Relaxed structures: I4/mcm TlInSe2(110) on P-3m1 SnSe2(0001)

1 cell of TlInSe2(110) on 3 of SnSe2(0001), with [1-11] along [1-100]; the film is strained by +0.8% and −3.3% in the plane and +1.3% along its normal. The learned potential PET-MAD placed the film on the substrate, for up to three pairs of terminations. DFT then relaxed up to 6 Å on each side of the interface, with the rest of the substrate held and the rest of the film rigid, and the same atoms of each slab alone.

The interface (8 In, 40 Se, 12 Sn and 8 Tl atoms), relaxed in r2SCAN+rVV10:
68
Lattice="0 6.6416 0 -5.7518 -3.3208 0 0 0 60.48" pbc="T T F"
Se -3.827 -2.209 6.719
Se -5.744 1.112 6.719
Se -1.91 1.112 6.719
Sn -3.827 0.003 8.287
Sn -5.744 3.324 8.287
Sn -1.909 3.324 8.287
Se -5.747 -1.104 9.861
Se -1.912 -1.104 9.861
Se -3.83 2.217 9.861
Se -3.834 -2.214 12.894
Se -1.917 1.107 12.894
Se 0 4.428 12.894
Sn -3.834 0 14.469
Sn 0 0 14.469
Sn -1.917 3.321 14.469
Se -1.917 -1.107 16.045
Se -3.834 2.214 16.045
Se 0 2.214 16.045
Se -3.834 -2.214 19.114
Se -1.917 1.107 19.114
Se 0 4.428 19.114
Sn -3.834 0 20.689
Sn 0 0 20.689
Sn -1.917 3.321 20.689
Se -1.917 -1.107 22.265
Se -3.834 2.214 22.265
Se 0 2.214 22.265
Se -1.913 1.092 25.346
Se -3.829 4.409 25.34
Se 0 4.423 25.342
Sn -3.837 -0.012 26.908
Sn -5.747 3.301 26.919
Sn -1.917 3.31 26.915
Se -5.748 -1.127 28.482
Se -3.829 2.196 28.508
Se -1.929 5.522 28.506
Tl -0.109 4.258 31.307
Se -0.225 0.82 31.839
In -4.495 -1.757 33.832
Se -2.027 4.087 33.827
In -1.657 0.042 33.854
Se -4.123 0.847 33.878
Se -0.194 0.812 35.88
Tl -3.076 2.475 36.706
Tl -0.202 4.138 36.709
Se -3.079 -0.844 37.581
In -4.519 -1.666 39.597
In -1.638 -0.026 39.598
Se -4.938 2.399 39.596
Se -1.218 2.548 39.599
Se -3.079 -0.848 41.614
Tl -3.078 2.477 42.488
Tl -0.2 4.136 42.486
Se -0.204 0.816 43.361
In -4.513 -1.687 45.378
In -1.643 -0.006 45.376
Se -4.094 0.887 45.378
Se -2.062 4.06 45.376
Se -0.203 0.812 47.394
Tl -3.076 2.475 48.265
Tl -0.202 4.138 48.268
Se -3.087 -0.85 49.168
Se -4.901 2.437 51.146
In -4.552 -1.595 51.195
In -1.615 -0.11 51.194
Se -1.263 2.496 51.16
Se -3.075 -0.864 53.199
Tl -3.108 2.449 53.695

The strained slab of I4/mcm TlInSe2(110) alone (8 In, 16 Se and 8 Tl atoms), relaxed in r2SCAN+rVV10:
32
Lattice="0 6.6416 0 -5.7518 -3.3208 0 0 0 35.84" pbc="T T F"
Tl -0.23 4.117 6.712
Se -0.202 0.802 7.213
In -4.495 -1.765 9.219
In -1.677 0.071 9.218
Se -4.144 0.842 9.249
Se -2.028 4.102 9.259
Se -0.211 0.816 11.246
Tl -3.079 2.48 12.138
Tl -0.205 4.143 12.141
Se -3.082 -0.839 13.013
In -4.522 -1.661 15.029
In -1.641 -0.021 15.03
Se -4.941 2.404 15.029
Se -1.221 2.552 15.031
Se -3.082 -0.843 17.047
Tl -3.081 2.482 17.921
Tl -0.203 4.14 17.918
Se -0.206 0.821 18.793
In -4.516 -1.682 20.81
In -1.646 -0.001 20.809
Se -4.097 0.892 20.811
Se -2.065 4.064 20.808
Se -0.206 0.817 22.826
Tl -3.079 2.48 23.698
Tl -0.205 4.143 23.7
Se -3.09 -0.845 24.6
In -4.555 -1.59 26.628
In -1.618 -0.105 26.626
Se -4.904 2.441 26.579
Se -1.266 2.501 26.592
Se -3.078 -0.859 28.631
Tl -3.111 2.454 29.128
